Relaxed structures from a DFT study of SiC adsorbed on Al/Ir-terminated IrAl(110)

They can include metastable forms and reference structures, such as a clean host or a free molecule. Learned potentials proposed many of the starting structures, and made any amorphous part.

A slab (Al32CIr32Si), relaxed in rev-vdW-DF2 with the first 32 atoms held:
66
Lattice="10.4141 0 0 -3.4714 9.8185 0 0 0 22.5" pbc="T T F"
Ir 0.868 1.227 6
Al 3.471 1.227 6
Ir 6.075 1.227 6
Al 8.678 1.227 6
Al 0 3.682 6
Ir 2.603 3.682 6
Al 5.207 3.682 6
Ir 7.81 3.682 6
Ir -0.868 6.136 6
Al 1.736 6.136 6
Ir 4.339 6.136 6
Al 6.943 6.136 6
Al -1.736 8.591 6
Ir 0.868 8.591 6
Al 3.471 8.591 6
Ir 6.075 8.591 6
Al 0 0 8.126
Ir 2.603 0 8.126
Al 5.207 0 8.126
Ir 7.81 0 8.126
Ir -0.868 2.455 8.126
Al 1.736 2.455 8.126
Ir 4.339 2.455 8.126
Al 6.943 2.455 8.126
Al -1.736 4.909 8.126
Ir 0.868 4.909 8.126
Al 3.471 4.909 8.126
Ir 6.075 4.909 8.126
Ir -2.603 7.364 8.126
Al 0 7.364 8.126
Ir 2.603 7.364 8.126
Al 5.207 7.364 8.126
Ir 0.872 1.228 10.2
Ir 6.051 1.234 10.226
Al -0.01 3.672 10.239
Ir 2.618 3.671 10.216
Ir 7.803 3.692 10.198
Ir -0.875 6.148 10.19
Ir 4.358 6.124 10.232
Ir 0.869 8.595 10.21
Ir 6.072 8.589 10.203
Al 3.466 1.226 10.293
Al 8.679 1.224 10.274
Al 5.208 3.67 10.283
Al 1.726 6.138 10.265
Al 6.954 6.156 10.252
Al -1.734 8.602 10.261
Al 3.482 8.585 10.265
Ir 0.785 4.881 12.246
Ir -0.846 2.46 12.271
Ir 6.155 4.863 12.291
Ir -2.612 7.396 12.259
Ir 2.547 7.419 12.267
Ir -0.88 9.814 12.288
Ir 4.343 9.788 12.279
Ir 4.387 2.493 12.396
Al 3.279 4.942 12.398
Al 5.183 0.019 12.541
Al 10.402 0.016 12.543
Al 1.739 2.443 12.53
Al 7.019 2.417 12.483
Al 8.672 4.911 12.512
Al -0.024 7.353 12.527
Al 5.221 7.398 12.732
C 4.713 5.703 13.686
Si 4.821 3.97 14.282

A slab (Al32CIr32Si), relaxed in rev-vdW-DF2 with the first 32 atoms held:
66
Lattice="10.4141 0 0 -3.4714 9.8185 0 0 0 22.5" pbc="T T F"
Ir 0.868 1.227 6
Al 3.471 1.227 6
Ir 6.075 1.227 6
Al 8.678 1.227 6
Al 0 3.682 6
Ir 2.603 3.682 6
Al 5.207 3.682 6
Ir 7.81 3.682 6
Ir -0.868 6.136 6
Al 1.736 6.136 6
Ir 4.339 6.136 6
Al 6.943 6.136 6
Al -1.736 8.591 6
Ir 0.868 8.591 6
Al 3.471 8.591 6
Ir 6.075 8.591 6
Al 0 0 8.126
Ir 2.603 0 8.126
Al 5.207 0 8.126
Ir 7.81 0 8.126
Ir -0.868 2.455 8.126
Al 1.736 2.455 8.126
Ir 4.339 2.455 8.126
Al 6.943 2.455 8.126
Al -1.736 4.909 8.126
Ir 0.868 4.909 8.126
Al 3.471 4.909 8.126
Ir 6.075 4.909 8.126
Ir -2.603 7.364 8.126
Al 0 7.364 8.126
Ir 2.603 7.364 8.126
Al 5.207 7.364 8.126
Ir 0.872 1.224 10.199
Ir 6.08 1.224 10.203
Ir 2.609 3.678 10.205
Ir 7.795 3.693 10.209
Ir -0.863 6.133 10.203
Ir 4.333 6.141 10.236
Ir 0.907 8.564 10.218
Ir 6.08 8.587 10.205
Al 3.474 1.21 10.263
Al 8.686 1.238 10.26
Al -0.008 3.671 10.261
Al 5.205 3.675 10.288
Al 1.73 6.125 10.28
Al 6.949 6.14 10.288
Al -1.719 8.595 10.263
Al 3.48 8.601 10.28
Ir 7.843 0.039 12.265
Ir -0.859 2.448 12.278
Ir 4.337 2.397 12.277
Ir 0.842 4.865 12.265
Ir 6.144 4.861 12.338
Ir -2.55 7.386 12.277
Ir -0.852 9.808 12.276
Ir 2.609 7.36 12.354
Al 6.96 2.443 12.535
Al 3.415 4.766 12.481
Al -1.72 4.896 12.535
Al 0.022 7.363 12.518
Al 5.324 7.464 12.48
Al 1.744 9.798 12.518
Al 0.039 0.026 12.552
Al 1.724 2.409 12.553
C 3.819 6.504 13.627
Si 5.119 5.585 14.466

A slab (Al32CIr32Si), relaxed in rev-vdW-DF2 with the first 32 atoms held:
66
Lattice="10.4141 0 0 -3.4714 9.8185 0 0 0 22.5" pbc="T T F"
Ir 0.868 1.227 6
Al 3.471 1.227 6
Ir 6.075 1.227 6
Al 8.678 1.227 6
Al 0 3.682 6
Ir 2.603 3.682 6
Al 5.207 3.682 6
Ir 7.81 3.682 6
Ir -0.868 6.136 6
Al 1.736 6.136 6
Ir 4.339 6.136 6
Al 6.943 6.136 6
Al -1.736 8.591 6
Ir 0.868 8.591 6
Al 3.471 8.591 6
Ir 6.075 8.591 6
Al 0 0 8.126
Ir 2.603 0 8.126
Al 5.207 0 8.126
Ir 7.81 0 8.126
Ir -0.868 2.455 8.126
Al 1.736 2.455 8.126
Ir 4.339 2.455 8.126
Al 6.943 2.455 8.126
Al -1.736 4.909 8.126
Ir 0.868 4.909 8.126
Al 3.471 4.909 8.126
Ir 6.075 4.909 8.126
Ir -2.603 7.364 8.126
Al 0 7.364 8.126
Ir 2.603 7.364 8.126
Al 5.207 7.364 8.126
Ir 6.084 1.221 10.19
Ir 0.858 1.25 10.245
Ir 2.579 3.683 10.245
Al 5.2 3.687 10.234
Ir 7.807 3.677 10.213
Ir -0.865 6.141 10.213
Ir 4.322 6.146 10.192
Al -1.743 8.596 10.234
Ir 0.877 8.585 10.19
Ir 6.06 8.605 10.192
Al 3.479 1.222 10.284
Al 8.68 1.235 10.264
Al -0.005 3.686 10.293
Al 1.729 6.132 10.264
Al 6.929 6.146 10.274
Al 3.466 8.595 10.275
Ir 7.816 0.035 12.274
Ir 4.432 2.481 12.259
Ir 6.002 4.912 12.258
Ir 2.572 7.346 12.274
Ir 7.784 7.431 12.257
Ir -0.862 9.722 12.259
Ir 9.494 2.554 12.373
Ir 0.757 4.926 12.373
Al 5.202 0.002 12.483
Al 0 0.056 12.501
Al 3.418 4.891 12.502
Al 8.521 5.02 12.496
Al 5.188 7.377 12.49
Al 6.963 2.493 12.578
Al -0.03 7.333 12.58
Al 2.002 2.267 12.651
C 0.688 3.195 13.662
Si -0.58 4.09 14.557

A slab (Al32CIr32Si), relaxed in rev-vdW-DF2 with the first 32 atoms held:
66
Lattice="10.4141 0 0 -3.4714 9.8185 0 0 0 22.5" pbc="T T F"
Ir 0.868 1.227 6
Al 3.471 1.227 6
Ir 6.075 1.227 6
Al 8.678 1.227 6
Al 0 3.682 6
Ir 2.603 3.682 6
Al 5.207 3.682 6
Ir 7.81 3.682 6
Ir -0.868 6.136 6
Al 1.736 6.136 6
Ir 4.339 6.136 6
Al 6.943 6.136 6
Al -1.736 8.591 6
Ir 0.868 8.591 6
Al 3.471 8.591 6
Ir 6.075 8.591 6
Al 0 0 8.126
Ir 2.603 0 8.126
Al 5.207 0 8.126
Ir 7.81 0 8.126
Ir -0.868 2.455 8.126
Al 1.736 2.455 8.126
Ir 4.339 2.455 8.126
Al 6.943 2.455 8.126
Al -1.736 4.909 8.126
Ir 0.868 4.909 8.126
Al 3.471 4.909 8.126
Ir 6.075 4.909 8.126
Ir -2.603 7.364 8.126
Al 0 7.364 8.126
Ir 2.603 7.364 8.126
Al 5.207 7.364 8.126
Ir 0.838 1.241 10.228
Al 3.472 1.233 10.241
Ir 6.081 1.208 10.21
Ir 2.596 3.683 10.199
Ir 7.842 3.685 10.219
Ir -0.87 6.138 10.207
Ir 4.335 6.142 10.198
Ir 0.874 8.582 10.193
Ir 6.057 8.618 10.244
Al 8.661 1.234 10.273
Al 0.006 3.694 10.27
Al 5.209 3.682 10.272
Al 1.73 6.13 10.272
Al 6.938 6.142 10.258
Al -1.726 8.585 10.277
Al 3.46 8.578 10.27
Ir 2.679 0.037 12.255
Ir 4.301 2.455 12.269
Ir 0.848 4.899 12.285
Ir 6.055 4.944 12.27
Ir 7.816 7.311 12.285
Ir 2.582 7.352 12.278
Ir 7.715 0.055 12.357
Ir 9.44 2.407 12.389
Al 1.715 2.46 12.52
Al 6.83 2.527 12.49
Al 3.459 4.902 12.518
Al -0.008 7.375 12.512
Al 5.186 7.374 12.499
Al -3.256 9.736 12.463
Al 5.199 0.006 12.558
Al 8.664 4.886 12.555
C 9.26 0.911 13.65
Si 5.535 9.212 14.583
